Relaxed structures from a DFT study of an O vacancy near the interface of amorphous HfO2 on amorphous In3GaZn2O8

They can include metastable forms and reference structures, such as a clean host or a free molecule. Learned potentials proposed many of the starting structures, and made any amorphous part.

A reaction's end (Ga10HHf40In30O159Zn20, charge +1), relaxed in HSE06:
260
Lattice="11 0 0 0 11 0 0 0 26.6804" pbc="T T T"
O 4.345 5.78 0.321
In 1.72 9.241 0.272
O 5.054 0.018 0.516
O 3.484 8.287 0.709
Ga 0.823 4.075 0.752
O 10.497 5.388 0.908
In 9.629 1.824 0.954
Zn 5.072 1.875 1.109
O 0.409 7.775 1.104
O 7.033 5.301 1.417
Zn 6.897 7.388 1.42
O 8.851 7.354 1.546
O 7.429 9.68 1.464
In 9.607 9.396 1.791
In 1.893 0.943 1.942
O 0.592 2.585 1.901
O 0.693 10.209 1.893
O 1.936 5.064 1.961
In 4.847 9.521 1.961
In 3.661 6.524 2.104
Zn 7.216 0.403 2.338
O 3.558 2.151 2.429
Zn 5.94 4.128 2.441
In 8.894 5.272 2.353
Ga 0.734 6.461 2.399
O 9.234 0.411 2.477
O 6.449 2.281 2.511
O 9.172 3.211 2.771
O 5.379 7.627 2.751
O 3.105 10.408 2.916
Zn 3.024 3.818 3.271
O 2.118 7.366 3.254
O 4.606 5.037 3.436
O 10.487 5.984 3.648
O 5.756 10.7 3.554
In 1.52 9.253 3.696
Zn 4.2 0.845 3.845
O 10.244 9.099 3.879
Zn 7.767 2.45 3.975
In 0 3.35 4.002
O 7.89 5.627 4.24
O 0.654 1.279 4.3
In 9.929 0.119 4.52
In 5.756 6.579 4.662
In 9.222 7.391 4.675
O 1.845 3.992 4.755
O 7.993 0.675 4.936
O 7.263 8.098 4.863
In 6.613 9.931 5.329
O 3.451 1.317 5.502
O 9.798 3.675 5.64
O 7.062 3.097 5.687
O 3.815 6.901 5.667
O 1.83 9.294 5.742
Ga 8.086 4.657 5.856
In 2.594 5.254 6.223
In 1.511 1.11 6.251
O 4.72 9.707 6.321
O 6.314 5.517 6.355
O 10.634 0.017 6.523
Ga 3.336 8.462 6.51
O 9.889 7.91 6.553
Ga 4.24 0.404 6.904
In 7.61 1.42 6.947
Zn 5.504 3.596 6.879
Zn 0.303 9.157 6.976
O 7.42 10.357 7.207
O 5.552 1.566 7.401
O 3.831 4.26 7.501
O 8.813 5.3 7.455
O 1.018 5.494 7.494
In 10.567 3.958 7.662
O 2.725 0.281 7.914
O 0.838 2.234 7.92
Ga 9.15 7.031 7.946
O 9.062 2.296 8.071
Zn 6.37 6.05 8.174
O 2.818 8.098 8.245
In 10.292 0.564 8.56
O 7.539 7.545 8.748
O 6.332 4.08 8.814
O 0.472 9.756 8.86
Zn 1.482 6.708 8.98
In 7.026 9.654 9.092
Zn 2.139 1.91 9.343
O 10.413 7.009 9.295
Zn 5.41 1.296 9.409
In 4.307 4.462 9.544
In 2.614 9.77 9.524
O 4.999 10.363 9.602
O 7.277 1.217 9.729
In 8.01 3.331 9.746
O 9.035 10.025 9.731
O 10.023 4.221 9.788
O 5.273 6.417 9.842
O 3.986 2.448 9.888
O 2.67 5.65 10.267
Ga 10.5 8.79 10.254
O 10.416 1.188 10.51
O 2.319 0.432 10.739
O 1.346 8.043 10.697
Ga 9.794 5.888 10.772
In 7.008 7.043 10.988
In 3.788 7.181 11.142
In 8.52 0.549 11.247
O 1.653 2.947 11.208
O 8.008 5.25 11.183
O 6.667 9.07 11.175
O 9.158 7.641 11.328
In 10.602 3.02 11.559
O 3.571 9.137 11.6
Ga 5.173 10.105 11.561
Zn 0.742 0.369 11.813
O 8.502 2.675 11.759
In 3.566 1.904 11.912
O 4.067 4.053 12.121
In 2.051 4.766 12.116
O 10.788 9.677 12.073
O 5.432 0.871 12.239
O 10.885 5.217 12.158
O 5.42 6.756 12.57
In 1.337 8.345 12.765
Zn 8.05 4.18 12.902
O 10.851 1.523 13.142
In 9.108 8.76 13.093
O 8.114 10.707 13.065
O 2.585 6.592 13.185
Ga 4.997 5.095 13.272
O 2.663 0.993 13.573
O 5.269 9.838 13.696
O 10.717 7.492 13.827
O 6.432 4.151 13.86
O 1.273 3.952 13.993
Zn 5.954 8.014 14.048
Hf 6.373 0.449 14.194
O 7.802 7.709 14.215
Hf 10.966 5.595 14.317
Zn 3.426 10.34 14.308
O 9.333 4.396 14.377
Zn 9.793 0.685 14.635
Hf 1.224 2.026 14.637
O 2.24 8.778 14.651
O 4.28 5.3 14.996
O 5.24 1.966 15.118
Hf 3.117 6.993 15.304
O 0.489 10.909 15.337
O 8.07 0.6 15.381
O 10.511 2.337 15.712
Zn 8.57 6.71 15.71
O 4.85 7.997 15.682
Hf 5.81 3.967 15.815
O 1.363 6.042 15.835
O 2.475 2.362 16.213
O 5.892 10.807 16.185
O 3.151 10.717 16.271
Hf 9.329 3.76 16.353
O 7.491 2.909 16.465
O 6.826 5.551 16.456
Hf 1.389 9.768 16.63
Hf 4.327 1.253 16.829
O 7.58 8.026 17.068
Hf 5.763 9.017 17.173
Hf 7.761 0.96 17.318
O 2.517 7.839 17.288
O 4.593 3.449 17.353
O 10.81 8.322 17.387
O 0.141 4.203 17.529
Hf 0.822 6.553 17.748
O 9.443 10.727 17.655
Hf 2.034 3.346 17.865
O 9.241 2.149 18.236
O 8.712 4.808 18.153
O 5.914 1.318 18.304
H 9.307 5.567 18.251
Hf 6.887 6.18 18.348
Hf 9.02 8.84 18.316
O 1.284 10.722 18.44
O 5.274 7.449 18.453
O 4.475 9.941 18.54
O 7.205 10.082 18.539
O 3.338 1.914 18.674
O 2.216 5.193 18.735
O 0.874 2.197 19.077
Hf 10.493 0.579 19.198
O 6.009 4.807 19.328
Hf 5.212 3.012 19.45
O 8.351 7.176 19.449
Hf 3.602 8.204 19.432
Hf 10.144 3.655 19.45
O 10.691 5.882 19.48
O 1.493 7.711 19.701
O 10.01 9.508 19.973
Hf 5.897 10.739 20.046
Hf 2.497 0.694 20.083
O 6.803 2.43 20.501
O 4.495 1.064 20.721
O 9.856 1.95 20.687
O 8.737 4.476 20.672
Hf 1.542 5.782 20.676
O 3.615 6.604 20.687
O 2.69 9.722 20.73
O 5.057 9.065 20.91
O 0.633 0.197 20.978
O 0.507 3.999 21.036
Hf 9.291 6.331 21.131
O 4.28 3.716 21.151
Hf 0.68 9.092 21.193
O 7.309 10.651 21.407
O 2.288 1.933 21.713
O 0.106 6.981 21.849
Hf 7.496 3.489 21.971
Hf 0.312 2.127 22.108
O 8.046 7.607 22.074
Hf 4.4 5.505 22.252
O 6.418 5.212 22.366
O 2.256 5.639 22.555
Hf 3.898 9.148 22.613
Hf 4.148 2.164 22.658
Hf 8.214 9.52 22.661
O 1.958 8.563 22.804
O 10.237 9.405 22.781
O 8.864 5.349 23.035
O 4.191 0.049 23.114
O 6.196 2.367 23.233
O 8.907 2.614 23.248
O 4.806 7.384 23.27
O 4.045 4.059 23.643
O 0.598 0.681 23.715
O 0.429 3.253 23.816
Hf 7.272 6.583 23.793
Hf 1.356 6.881 23.846
O 8.627 10.909 24.23
O 7.299 8.636 24.255
Hf 9.715 4.221 24.545
Hf 7.542 1.696 24.647
O 3.21 1.838 24.561
Hf 10.515 10.249 24.695
O 3.757 9.21 24.838
O 6.14 0.195 24.922
O 10.938 5.914 24.899
O 5.766 5.81 24.991
O 2.816 6.322 25.048
O 0.599 8.513 25.234
Hf 4.13 0.128 25.265
Hf 1.17 1.907 25.267
O 8.024 3.51 25.443
O 8.435 6.223 25.45
Hf 3.847 4.341 25.614
Hf 4.505 7.402 25.595
Hf 7.301 9.907 26.078
O 10.851 0.571 26.186
O 10.582 3.122 26.198
O 9.302 9.152 26.206
O 2.153 3.52 26.274
Zn 6.758 4.677 26.299
O 5.259 3.191 26.409
Hf 10.025 7.11 26.364
O 2.381 0.298 26.501
O 6.061 8.306 26.546
O 7.964 0.97 26.597
